Relaxed structures from a DFT study of the Al-terminated θ-CuAl2(110) / 3.3 C atoms per nm² / Al2-terminated θ-CuAl2(110) junction

They can include metastable forms and reference structures, such as a clean host or a free molecule. Learned potentials proposed many of the starting structures, and made any amorphous part.

The stack (Al66C2Cu36), relaxed in r2SCAN under constraints:
104
Lattice="8.357 0 0 -4.0471 7.3117 0 0 0 38" pbc="T T F"
Al 3.536 1.273 6.5
Al -0.599 3.71 6.5
Al 3.624 6.147 6.5
Cu 1.425 0.054 7.27
Cu -0.642 1.273 7.27
Cu 5.647 2.492 7.27
Cu 3.58 3.71 7.27
Cu 1.512 4.929 7.27
Cu -0.555 6.147 7.27
Al 5.603 0.054 8.041
Al 1.469 2.492 8.041
Al -2.666 4.929 8.041
Al 0 0 9.392
Al 2.85 0.109 9.392
Al 4.222 2.437 9.392
Al -1.285 2.546 9.392
Al 0.088 4.874 9.392
Al 2.937 4.983 9.392
Al 5.603 0.054 10.744
Al 1.469 2.492 10.744
Al -2.666 4.929 10.744
Cu 1.422 0.056 11.497
Cu -0.638 1.27 11.496
Cu 5.647 2.492 11.525
Cu 3.574 3.713 11.495
Cu 1.518 4.931 11.496
Cu -0.554 6.149 11.512
Al 3.521 1.276 12.231
Al -0.583 3.706 12.219
Al 3.625 6.148 12.244
Al 6.317 1.158 13.581
Al 0.799 1.316 13.622
Al 2.139 3.673 13.623
Al 4.979 3.842 13.574
Al -1.956 6.139 13.625
Al 0.857 6.171 13.621
Al 3.496 1.316 14.907
Al -0.537 3.686 14.894
Al 3.614 6.156 14.957
Cu 5.661 2.513 15.526
Cu -0.612 1.258 15.743
Cu 3.547 3.733 15.737
Cu -0.548 6.165 15.745
Cu 1.481 0.077 15.808
Cu 1.457 4.92 15.813
Al -2.683 4.961 16.34
Al 5.618 0.051 16.371
Al 1.47 2.495 16.584
Al 3.074 0.239 17.943
Al 6.875 2.037 17.947
Al 4.411 2.932 17.918
C -2.011 3.921 17.897
Al -0.144 4.73 17.922
Al 2.825 5.05 17.937
Al -3.943 7.231 17.927
C 4.941 1.048 17.966
Al 1.46 2.474 19.282
Al 5.612 0.008 19.524
Al -2.689 4.918 19.493
Cu 1.473 0.048 20.052
Cu -0.618 1.236 20.128
Cu 3.542 3.711 20.121
Cu 1.449 4.892 20.057
Cu -0.57 6.115 20.121
Cu 5.626 2.456 20.339
Al 3.625 6.125 20.909
Al 3.467 1.283 20.971
Al -0.567 3.653 20.96
Al 0.789 1.296 22.24
Al 2.131 3.652 22.241
Al -1.974 6.107 22.245
Al 0.837 6.143 22.24
Al 6.302 1.129 22.293
Al 4.973 3.807 22.286
Al 3.514 1.262 23.648
Al -0.595 3.693 23.638
Al 3.615 6.132 23.626
Cu 1.416 0.038 24.36
Cu -0.651 1.257 24.36
Cu 5.638 2.476 24.36
Cu 3.571 3.694 24.36
Cu 1.504 4.913 24.36
Cu -0.564 6.132 24.36
Al 5.595 0.038 25.131
Al 1.46 2.476 25.131
Al -2.675 4.913 25.131
Al 2.841 0.093 26.482
Al 4.213 2.421 26.482
Al -1.294 2.53 26.482
Al 0.079 4.859 26.482
Al 2.928 4.967 26.482
Al 4.301 7.296 26.482
Al 5.595 0.038 27.834
Al 1.46 2.476 27.834
Al -2.675 4.913 27.834
Cu 1.416 0.038 28.604
Cu -0.651 1.257 28.604
Cu 5.638 2.476 28.604
Cu 3.571 3.694 28.604
Cu 1.504 4.913 28.604
Cu -0.564 6.132 28.604
Al 3.527 1.257 29.374
Al -0.608 3.694 29.374
Al 3.615 6.132 29.374

The stack (Al66C2Cu36), relaxed in r2SCAN under constraints:
104
Lattice="8.357 0 0 -4.0471 7.3117 0 0 0 38" pbc="T T F"
Al 3.536 1.273 6.5
Al -0.599 3.71 6.5
Al 3.624 6.147 6.5
Cu 1.425 0.054 7.27
Cu -0.642 1.273 7.27
Cu 5.647 2.492 7.27
Cu 3.58 3.71 7.27
Cu 1.512 4.929 7.27
Cu -0.555 6.147 7.27
Al 5.603 0.054 8.041
Al 1.469 2.492 8.041
Al -2.666 4.929 8.041
Al 0 0 9.392
Al 2.85 0.109 9.392
Al 4.222 2.437 9.392
Al -1.285 2.546 9.392
Al 0.088 4.874 9.392
Al 2.937 4.983 9.392
Al 5.603 0.054 10.744
Al 1.469 2.492 10.744
Al -2.666 4.929 10.744
Cu 1.43 0.051 11.499
Cu -0.642 1.273 11.528
Cu 5.642 2.495 11.499
Cu 3.582 3.707 11.5
Cu 1.513 4.929 11.514
Cu -0.557 6.151 11.5
Al -0.609 3.722 12.23
Al 3.634 6.135 12.23
Al 3.536 1.273 12.25
Al 6.212 1.207 13.581
Al 0.86 1.339 13.581
Al 2.182 3.694 13.63
Al 4.985 3.771 13.631
Al -1.96 6.086 13.631
Al 0.843 6.164 13.63
Al -0.654 3.74 14.909
Al 3.678 6.118 14.91
Al 3.536 1.273 14.971
Cu -0.642 1.273 15.523
Cu 1.454 0.036 15.752
Cu 5.617 2.51 15.752
Cu 3.566 3.765 15.824
Cu 1.512 4.929 15.756
Cu -0.541 6.093 15.824
Al 5.586 0.059 16.367
Al 1.486 2.487 16.367
Al -2.666 4.929 16.599
Al 2.966 0.047 17.95
Al 0.344 0.415 17.949
Al 4.105 2.498 17.95
C 0.276 2.583 17.949
Al 0.08 4.607 17.95
Al 6.727 2.131 17.95
Al 2.945 5.251 17.95
C 2.748 7.275 17.95
Al -2.667 4.928 19.301
Al 5.585 0.058 19.532
Al 1.485 2.487 19.532
Cu 1.454 0.036 20.147
Cu 5.616 2.509 20.147
Cu 3.565 3.764 20.076
Cu 1.511 4.928 20.145
Cu -0.542 6.093 20.076
Cu -0.643 1.272 20.376
Al 3.535 1.273 20.931
Al -0.654 3.739 20.991
Al 3.677 6.117 20.991
Al 6.216 1.204 22.321
Al 0.854 1.341 22.321
Al 2.179 3.693 22.27
Al 4.984 3.77 22.267
Al -1.962 6.087 22.267
Al 0.844 6.164 22.27
Al 3.535 1.272 23.653
Al -0.609 3.72 23.671
Al 3.631 6.137 23.671
Cu 1.423 0.054 24.392
Cu -0.644 1.272 24.392
Cu 5.646 2.491 24.392
Cu 3.578 3.71 24.392
Cu 1.511 4.928 24.392
Cu -0.556 6.147 24.392
Al 5.602 0.054 25.163
Al 1.467 2.491 25.163
Al -2.668 4.928 25.163
Al 8.356 0 26.514
Al 2.848 0.108 26.514
Al 4.221 2.437 26.514
Al -1.286 2.545 26.514
Al 0.086 4.874 26.514
Al 2.936 4.983 26.514
Al 5.602 0.054 27.866
Al 1.467 2.491 27.866
Al -2.668 4.928 27.866
Cu 1.423 0.054 28.636
Cu -0.644 1.272 28.636
Cu 5.646 2.491 28.636
Cu 3.578 3.71 28.636
Cu 1.511 4.928 28.636
Cu -0.556 6.147 28.636
Al 3.535 1.272 29.406
Al -0.6 3.71 29.406
Al 3.622 6.147 29.406

The stack (Al66C2Cu36), relaxed in r2SCAN under constraints:
104
Lattice="8.357 0 0 -4.0471 7.3117 0 0 0 38" pbc="T T F"
Al 3.536 1.273 6.5
Al -0.599 3.71 6.5
Al 3.624 6.147 6.5
Cu 1.425 0.054 7.27
Cu -0.642 1.273 7.27
Cu 5.647 2.492 7.27
Cu 3.58 3.71 7.27
Cu 1.512 4.929 7.27
Cu -0.555 6.147 7.27
Al 5.603 0.054 8.041
Al 1.469 2.492 8.041
Al -2.666 4.929 8.041
Al 0 0 9.392
Al 2.85 0.109 9.392
Al 4.222 2.437 9.392
Al -1.285 2.546 9.392
Al 0.088 4.874 9.392
Al 2.937 4.983 9.392
Al 5.603 0.054 10.744
Al 1.469 2.492 10.744
Al -2.666 4.929 10.744
Cu 1.416 0.051 11.494
Cu -0.648 1.275 11.511
Cu 5.653 2.497 11.517
Cu 3.584 3.719 11.496
Cu 1.511 4.927 11.502
Cu -0.556 6.138 11.498
Al 3.533 1.278 12.179
Al 3.607 6.149 12.239
Al -0.594 3.708 12.285
Al 6.286 1.213 13.626
Al 0.805 1.376 13.576
Al 2.17 3.718 13.627
Al 4.97 3.737 13.636
Al -1.976 6.033 13.569
Al 0.863 6.196 13.609
Al 3.493 1.323 14.818
Al 3.684 6.139 14.913
Al -0.646 3.723 15.008
Cu 1.466 0.048 15.596
Cu -0.595 1.301 15.697
Cu -0.554 6.153 15.716
Cu 5.583 2.479 15.771
Cu 3.559 3.773 15.797
Cu 1.488 4.924 15.824
Al 5.707 0.009 16.275
Al 1.437 2.499 16.461
Al -2.663 4.98 16.531
C 5.113 1.266 17.682
Al 3.316 0.137 17.784
Al 0.267 0.341 17.909
Al 6.855 2.474 17.936
Al 0 4.841 17.943
Al 3.073 5.286 17.902
Al 3.806 2.679 18.061
C 2.009 1.549 18.162
Al -2.62 5.147 19.314
Al 5.685 0.315 19.383
Al 1.414 2.805 19.57
Cu 1.586 5.202 20.021
Cu -0.486 6.353 20.047
Cu 1.538 0.335 20.076
Cu -0.641 1.513 20.149
Cu 3.628 3.974 20.129
Cu 5.656 2.767 20.249
Al 3.72 6.404 20.842
Al -0.61 3.987 20.934
Al 3.628 1.491 21.024
Al 0.833 1.601 22.223
Al 2.209 3.928 22.234
Al -1.896 6.392 22.211
Al 0.905 6.408 22.214
Al 6.317 1.436 22.267
Al 5.05 4.097 22.273
Al -0.536 3.978 23.61
Al 3.671 6.418 23.568
Al 3.586 1.535 23.661
Cu 1.474 0.323 24.339
Cu -0.593 1.542 24.339
Cu 5.696 2.76 24.339
Cu 3.629 3.979 24.339
Cu 1.562 5.198 24.339
Cu -0.506 6.416 24.339
Al 5.653 0.323 25.109
Al 1.518 2.76 25.109
Al -2.617 5.198 25.109
Al 0.049 0.269 26.461
Al 2.899 0.377 26.461
Al 4.272 2.706 26.461
Al -1.236 2.815 26.461
Al 0.137 5.143 26.461
Al 2.987 5.252 26.461
Al 5.653 0.323 27.812
Al 1.518 2.76 27.812
Al -2.617 5.198 27.812
Cu 1.474 0.323 28.583
Cu -0.593 1.542 28.583
Cu 5.696 2.76 28.583
Cu 3.629 3.979 28.583
Cu 1.562 5.198 28.583
Cu -0.506 6.416 28.583
Al 3.585 1.542 29.353
Al -0.549 3.979 29.353
Al 3.673 6.416 29.353

The stack (Al66C2Cu36), relaxed in r2SCAN under constraints:
104
Lattice="8.357 0 0 -4.0471 7.3117 0 0 0 38" pbc="T T F"
Al 3.536 1.273 6.5
Al -0.599 3.71 6.5
Al 3.624 6.147 6.5
Cu 1.425 0.054 7.27
Cu -0.642 1.273 7.27
Cu 5.647 2.492 7.27
Cu 3.58 3.71 7.27
Cu 1.512 4.929 7.27
Cu -0.555 6.147 7.27
Al 5.603 0.054 8.041
Al 1.469 2.492 8.041
Al -2.666 4.929 8.041
Al 0 0 9.392
Al 2.85 0.109 9.392
Al 4.222 2.437 9.392
Al -1.285 2.546 9.392
Al 0.088 4.874 9.392
Al 2.937 4.983 9.392
Al 5.603 0.054 10.744
Al 1.469 2.492 10.744
Al -2.666 4.929 10.744
Cu 1.429 0.056 11.496
Cu -0.644 1.265 11.504
Cu 5.644 2.495 11.512
Cu 3.58 3.707 11.495
Cu 1.519 4.935 11.504
Cu -0.559 6.149 11.512
Al 3.535 1.274 12.243
Al -0.593 3.708 12.195
Al 3.636 6.141 12.228
Al 6.276 1.223 13.605
Al 0.769 1.333 13.603
Al 2.145 3.667 13.603
Al 4.977 3.779 13.619
Al -2.004 6.113 13.62
Al 0.862 6.214 13.604
Al -0.643 3.739 14.849
Al 3.424 1.342 14.941
Al 3.566 6.185 14.904
Cu -0.672 1.379 15.718
Cu 5.561 2.477 15.719
Cu 1.409 4.908 15.717
Cu -0.581 6.234 15.719
Cu 1.35 0.076 15.764
Cu 3.528 3.771 15.763
Al -2.73 4.969 16.34
Al 5.501 0.118 16.435
Al 1.428 2.52 16.545
Al 0.063 0.176 17.926
Al 2.768 0.192 17.926
Al 4.113 2.476 17.926
Al 6.966 2.491 17.925
C -1.751 4.396 17.924
Al 2.82 4.851 17.925
Al 0.091 5.001 17.927
C 2.549 6.786 17.925
Al 1.43 2.522 19.307
Al 5.504 0.121 19.417
Al -2.726 4.972 19.509
Cu 1.352 0.078 20.087
Cu -0.67 1.381 20.134
Cu 5.564 2.48 20.133
Cu 3.531 3.774 20.087
Cu 1.412 4.912 20.134
Cu -0.578 6.238 20.134
Al 3.427 1.345 20.913
Al 3.569 6.187 20.949
Al -0.64 3.742 21.002
Al 6.279 1.228 22.249
Al 0.772 1.338 22.246
Al 2.148 3.672 22.246
Al 4.982 3.783 22.232
Al -2 6.116 22.232
Al 0.864 6.22 22.249
Al 3.539 1.28 23.614
Al 3.636 6.149 23.628
Al -0.592 3.716 23.657
Cu 1.429 0.061 24.346
Cu -0.639 1.28 24.346
Cu 5.651 2.499 24.346
Cu 3.584 3.717 24.346
Cu 1.516 4.936 24.346
Cu -0.551 6.154 24.346
Al 5.607 0.061 25.116
Al 1.473 2.499 25.116
Al -2.662 4.936 25.116
Al 0.004 0.007 26.468
Al 2.854 0.116 26.468
Al 4.226 2.444 26.468
Al -1.281 2.553 26.468
Al 0.092 4.882 26.468
Al 2.941 4.99 26.468
Al 5.607 0.061 27.819
Al 1.473 2.499 27.819
Al -2.662 4.936 27.819
Cu 1.429 0.061 28.59
Cu -0.639 1.28 28.59
Cu 5.651 2.499 28.59
Cu 3.584 3.717 28.59
Cu 1.516 4.936 28.59
Cu -0.551 6.154 28.59
Al 3.54 1.28 29.36
Al -0.595 3.717 29.36
Al 3.628 6.154 29.36

The stack (Al66C2Cu36), relaxed in r2SCAN under constraints:
104
Lattice="8.357 0 0 -4.0471 7.3117 0 0 0 38" pbc="T T F"
Al 3.536 1.273 6.5
Al -0.599 3.71 6.5
Al 3.624 6.147 6.5
Cu 1.425 0.054 7.27
Cu -0.642 1.273 7.27
Cu 5.647 2.492 7.27
Cu 3.58 3.71 7.27
Cu 1.512 4.929 7.27
Cu -0.555 6.147 7.27
Al 5.603 0.054 8.041
Al 1.469 2.492 8.041
Al -2.666 4.929 8.041
Al 0 0 9.392
Al 2.85 0.109 9.392
Al 4.222 2.437 9.392
Al -1.285 2.546 9.392
Al 0.088 4.874 9.392
Al 2.937 4.983 9.392
Al 5.603 0.054 10.744
Al 1.469 2.492 10.744
Al -2.666 4.929 10.744
Cu 1.422 0.049 11.502
Cu -0.646 1.279 11.493
Cu 5.652 2.5 11.51
Cu 3.577 3.712 11.505
Cu 1.506 4.925 11.501
Cu -0.549 6.147 11.519
Al 3.538 1.277 12.21
Al 3.607 6.151 12.207
Al -0.598 3.712 12.27
Al 6.292 1.227 13.616
Al 0.771 1.353 13.573
Al 2.18 3.662 13.624
Al 5.001 3.744 13.626
Al -1.976 6.067 13.596
Al 0.909 6.194 13.631
Al 3.555 1.272 14.883
Al 3.645 6.111 14.865
Al -0.502 3.687 14.981
Cu 1.443 0.081 15.623
Cu -0.64 1.264 15.733
Cu -0.509 6.142 15.729
Cu 5.688 2.502 15.776
Cu 3.594 3.61 15.784
Cu 1.604 4.908 15.782
Al -2.592 4.891 16.349
Al 5.687 0.016 16.439
Al 1.461 2.444 16.568
C 4.345 0.218 17.907
Al 8.151 0.24 17.925
Al 4.192 2.247 17.923
Al -1.227 2.71 17.927
Al 0.287 4.955 17.928
Al 3.139 4.953 17.926
C 5.029 5.834 17.926
Al -1.623 7.169 17.933
Al 1.458 2.441 19.286
Al 5.671 0.013 19.397
Al -2.596 4.888 19.504
Cu -0.646 1.259 20.116
Cu 5.682 2.496 20.073
Cu 3.59 3.61 20.068
Cu 1.599 4.909 20.071
Cu -0.516 6.13 20.139
Cu 1.441 0.078 20.233
Al -0.507 3.68 20.878
Al 3.555 1.267 20.968
Al 3.639 6.112 20.986
Al 6.288 1.227 22.236
Al 2.178 3.665 22.229
Al 4.998 3.741 22.226
Al 0.904 6.196 22.227
Al 0.769 1.358 22.275
Al -1.983 6.065 22.264
Al 3.535 1.281 23.642
Al -0.602 3.717 23.592
Al 3.607 6.154 23.646
Cu 1.421 0.06 24.347
Cu -0.646 1.278 24.347
Cu 5.644 2.497 24.347
Cu 3.576 3.716 24.347
Cu 1.509 4.934 24.347
Cu -0.558 6.153 24.347
Al 5.6 0.06 25.118
Al 1.465 2.497 25.118
Al -2.67 4.934 25.118
Al -0.003 0.005 26.469
Al 2.846 0.114 26.469
Al 4.219 2.443 26.469
Al -1.288 2.551 26.469
Al 0.084 4.88 26.469
Al 2.934 4.989 26.469
Al 5.6 0.06 27.821
Al 1.465 2.497 27.821
Al -2.67 4.934 27.821
Cu 1.421 0.06 28.591
Cu -0.646 1.278 28.591
Cu 5.644 2.497 28.591
Cu 3.576 3.716 28.591
Cu 1.509 4.934 28.591
Cu -0.558 6.153 28.591
Al 3.533 1.278 29.361
Al -0.602 3.716 29.361
Al 3.62 6.153 29.361

The stack (Al66C2Cu36), relaxed in r2SCAN under constraints:
104
Lattice="8.357 0 0 -4.0471 7.3117 0 0 0 38" pbc="T T F"
Al 3.536 1.273 6.5
Al -0.599 3.71 6.5
Al 3.624 6.147 6.5
Cu 1.425 0.054 7.27
Cu -0.642 1.273 7.27
Cu 5.647 2.492 7.27
Cu 3.58 3.71 7.27
Cu 1.512 4.929 7.27
Cu -0.555 6.147 7.27
Al 5.603 0.054 8.041
Al 1.469 2.492 8.041
Al -2.666 4.929 8.041
Al 0 0 9.392
Al 2.85 0.109 9.392
Al 4.222 2.437 9.392
Al -1.285 2.546 9.392
Al 0.088 4.874 9.392
Al 2.937 4.983 9.392
Al 5.603 0.054 10.744
Al 1.469 2.492 10.744
Al -2.666 4.929 10.744
Cu 1.432 0.056 11.49
Cu -0.65 1.266 11.511
Cu 5.641 2.488 11.5
Cu 3.579 3.706 11.495
Cu 1.514 4.931 11.526
Cu -0.55 6.155 11.499
Al -0.611 3.718 12.209
Al 3.636 6.139 12.23
Al 3.533 1.278 12.256
Al 6.258 1.2 13.608
Al 0.789 1.334 13.571
Al 2.171 3.657 13.616
Al 5.008 3.763 13.606
Al -1.988 6.115 13.602
Al 0.839 6.175 13.636
Al -0.707 3.767 14.889
Al 3.621 6.144 14.894
Al 3.503 1.333 14.955
Cu -0.634 1.329 15.639
Cu 1.388 0.068 15.722
Cu 3.601 3.776 15.733
Cu 1.418 4.846 15.733
Cu 5.641 2.516 15.765
Cu -0.601 6.196 15.759
Al 5.543 0.048 16.303
Al 1.463 2.431 16.428
Al -2.731 4.975 16.56
C 1.181 3.907 17.736
Al 2.938 0.284 17.909
Al 6.825 1.967 17.911
Al 4.21 2.579 17.929
C 2.596 7.05 17.918
Al -3.805 7.306 17.917
Al -0.409 4.962 17.954
Al 2.833 5.052 17.951
Al 1.452 2.6 19.272
Al -2.729 5.022 19.319
Al 5.56 0.098 19.539
Cu 1.416 0.155 20.088
Cu 5.644 2.558 20.075
Cu 3.586 3.824 20.103
Cu -0.58 6.243 20.087
Cu -0.592 1.418 20.173
Cu 1.467 4.972 20.244
Al 3.487 1.401 20.864
Al -0.659 3.82 20.93
Al 3.658 6.223 20.957
Al 6.301 1.297 22.228
Al 5.022 3.825 22.229
Al -1.974 6.172 22.23
Al 0.803 1.384 22.267
Al 2.185 3.698 22.26
Al 0.855 6.296 22.265
Al 3.554 1.335 23.593
Al -0.59 3.773 23.619
Al 3.652 6.199 23.624
Cu 1.442 0.113 24.346
Cu -0.625 1.331 24.346
Cu 5.664 2.55 24.346
Cu 3.597 3.768 24.346
Cu 1.53 4.987 24.346
Cu -0.538 6.206 24.346
Al 5.62 0.113 25.117
Al 1.486 2.55 25.117
Al -2.649 4.987 25.117
Al 0.017 0.058 26.468
Al 2.867 0.167 26.468
Al 4.239 2.495 26.468
Al -1.268 2.604 26.468
Al 0.105 4.933 26.468
Al 2.954 5.041 26.468
Al 5.62 0.113 27.82
Al 1.486 2.55 27.82
Al -2.649 4.987 27.82
Cu 1.442 0.113 28.59
Cu -0.625 1.331 28.59
Cu 5.664 2.55 28.59
Cu 3.597 3.768 28.59
Cu 1.53 4.987 28.59
Cu -0.538 6.206 28.59
Al 3.553 1.331 29.361
Al -0.582 3.768 29.361
Al 3.641 6.206 29.361

The stack (Al66C2Cu36), relaxed in r2SCAN under constraints:
104
Lattice="8.357 0 0 -4.0471 7.3117 0 0 0 38" pbc="T T F"
Al 3.536 1.273 6.5
Al -0.599 3.71 6.5
Al 3.624 6.147 6.5
Cu 1.425 0.054 7.27
Cu -0.642 1.273 7.27
Cu 5.647 2.492 7.27
Cu 3.58 3.71 7.27
Cu 1.512 4.929 7.27
Cu -0.555 6.147 7.27
Al 5.603 0.054 8.041
Al 1.469 2.492 8.041
Al -2.666 4.929 8.041
Al 0 0 9.392
Al 2.85 0.109 9.392
Al 4.222 2.437 9.392
Al -1.285 2.546 9.392
Al 0.088 4.874 9.392
Al 2.937 4.983 9.392
Al 5.603 0.054 10.744
Al 1.469 2.492 10.744
Al -2.666 4.929 10.744
Cu 1.426 0.053 11.506
Cu -0.638 1.258 11.505
Cu 5.644 2.478 11.522
Cu 3.575 3.705 11.489
Cu 1.521 4.927 11.501
Cu -0.541 6.165 11.525
Al -0.593 3.71 12.138
Al 3.63 6.134 12.249
Al 3.528 1.282 12.267
Al 6.303 1.165 13.608
Al 0.813 1.316 13.621
Al 2.218 3.652 13.637
Al 4.998 3.799 13.569
Al -1.953 6.081 13.628
Al 0.884 6.149 13.651
Al -0.339 3.669 14.771
Al 3.555 1.259 14.939
Al 3.637 6.101 14.954
Cu 1.499 0.064 15.717
Cu -0.641 1.217 15.735
Cu 3.603 3.671 15.792
Cu -0.556 6.07 15.76
Al 5.821 2.717 15.867
Cu 1.514 4.87 15.887
Al 1.564 7.28 16.393
Al 1.482 2.399 16.587
Al -2.846 5.215 16.749
C -2.023 3.664 17.684
Cu 0.225 0.028 17.916
Al -0.136 4.494 17.876
Al 4.063 2.597 18.008
Al 2.982 5.112 18.03
Al -1.056 7.257 18.017
C 4.859 0.808 18.054
Al 6.787 1.778 18.141
Al 1.376 2.139 19.313
Al 5.623 4.511 19.453
Al 1.436 7.024 19.603
Cu 1.384 4.588 20.04
Cu -0.673 5.767 20.147
Cu -2.677 7.014 20.128
Cu 7.656 0.921 20.227
Cu 3.464 3.421 20.195
Cu 5.522 2.132 20.395
Al 3.363 0.958 21.039
Al -0.657 3.348 20.98
Al 3.557 5.814 20.971
Al 6.187 0.781 22.345
Al 0.698 0.973 22.313
Al 2.039 3.332 22.281
Al -2.075 5.757 22.288
Al 0.726 5.788 22.285
Al 4.872 3.463 22.362
Al 3.41 0.903 23.707
Al -0.707 3.342 23.676
Al 3.5 5.777 23.692
Cu 7.598 0.902 24.418
Cu 5.531 2.121 24.418
Cu 3.464 3.339 24.418
Cu 1.396 4.558 24.418
Cu -0.671 5.777 24.418
Cu -2.739 6.995 24.418
Al 1.352 2.121 25.188
Al 5.575 4.558 25.188
Al 1.44 6.995 25.188
Al 4.106 2.066 26.54
Al 6.956 2.175 26.54
Al -0.029 4.504 26.54
Al 2.821 4.612 26.54
Al 4.194 6.941 26.54
Al -1.314 7.05 26.54
Al 1.352 2.121 27.891
Al 5.575 4.558 27.891
Al 1.44 6.995 27.891
Cu 7.598 0.902 28.661
Cu 5.531 2.121 28.661
Cu 3.464 3.339 28.661
Cu 1.396 4.558 28.661
Cu -0.671 5.777 28.661
Cu -2.739 6.995 28.661
Al 3.42 0.902 29.432
Al -0.715 3.339 29.432
Al 3.507 5.777 29.432

The stack (Al66C2Cu36), relaxed in r2SCAN under constraints:
104
Lattice="8.357 0 0 -4.0471 7.3117 0 0 0 38" pbc="T T F"
Al 3.536 1.273 6.5
Al -0.599 3.71 6.5
Al 3.624 6.147 6.5
Cu 1.425 0.054 7.27
Cu -0.642 1.273 7.27
Cu 5.647 2.492 7.27
Cu 3.58 3.71 7.27
Cu 1.512 4.929 7.27
Cu -0.555 6.147 7.27
Al 5.603 0.054 8.041
Al 1.469 2.492 8.041
Al -2.666 4.929 8.041
Al 0 0 9.392
Al 2.85 0.109 9.392
Al 4.222 2.437 9.392
Al -1.285 2.546 9.392
Al 0.088 4.874 9.392
Al 2.937 4.983 9.392
Al 5.603 0.054 10.744
Al 1.469 2.492 10.744
Al -2.666 4.929 10.744
Cu 1.428 0.051 11.501
Cu -0.646 1.276 11.502
Cu 5.648 2.492 11.507
Cu 3.588 3.709 11.509
Cu 1.514 4.925 11.519
Cu -0.554 6.141 11.499
Al 3.545 1.268 12.21
Al 3.632 6.15 12.208
Al -0.606 3.706 12.258
Al 6.334 1.234 13.644
Al 0.769 1.325 13.592
Al 2.176 3.611 13.597
Al -2.013 6.052 13.581
Al 0.852 6.261 13.588
Al 5.006 3.701 13.663
Al 3.589 1.289 14.897
Al -0.658 3.704 14.933
Al 3.659 6.049 14.867
Cu 1.519 4.953 15.574
Cu -0.633 6.121 15.71
Cu -0.593 1.249 15.787
Cu 3.58 3.64 15.789
Cu 5.683 2.439 15.874
Al 1.434 0.058 15.955
Al 5.599 0.037 16.312
Al 1.409 2.615 16.451
Al 5.666 4.802 16.662
C 2.12 6.209 17.827
Al 4.089 2.019 17.911
Al 0.187 5.261 17.874
Al -1.15 2.531 18.039
Al 2.74 4.363 18.035
Al 3.972 7.016 18.014
Cu -1.421 7.161 18.12
C 0.715 3.393 18.221
Al 1.455 1.972 19.369
Al 5.566 4.636 19.356
Al 1.408 7.052 19.519
Cu 5.564 2.182 20.048
Cu 7.573 0.946 20.172
Cu 3.487 3.363 20.151
Cu 1.284 4.433 20.209
Cu -0.707 5.843 20.199
Cu -2.833 6.988 20.185
Al 3.417 0.939 20.933
Al -0.825 3.388 21.044
Al 3.461 5.759 20.965
Al 6.154 0.861 22.264
Al 0.636 0.966 22.283
Al 2.05 3.261 22.284
Al 4.874 3.38 22.271
Al -2.132 5.733 22.284
Al 0.734 5.83 22.266
Al 3.405 0.901 23.646
Al 3.5 5.769 23.638
Al -0.734 3.336 23.706
Cu 7.587 0.897 24.382
Cu 5.52 2.116 24.382
Cu 3.453 3.334 24.382
Cu 1.385 4.553 24.382
Cu -0.682 5.771 24.382
Cu -2.749 6.99 24.382
Al 1.342 2.116 25.152
Al 5.564 4.553 25.152
Al 1.429 6.99 25.152
Al 4.095 2.061 26.504
Al 6.945 2.17 26.504
Al -0.04 4.499 26.504
Al 2.81 4.607 26.504
Al 4.183 6.936 26.504
Al -1.324 7.044 26.504
Al 1.342 2.116 27.855
Al 5.564 4.553 27.855
Al 1.429 6.99 27.855
Cu 7.587 0.897 28.625
Cu 5.52 2.116 28.625
Cu 3.453 3.334 28.625
Cu 1.385 4.553 28.625
Cu -0.682 5.771 28.625
Cu -2.749 6.99 28.625
Al 3.409 0.897 29.396
Al -0.726 3.334 29.396
Al 3.497 5.771 29.396
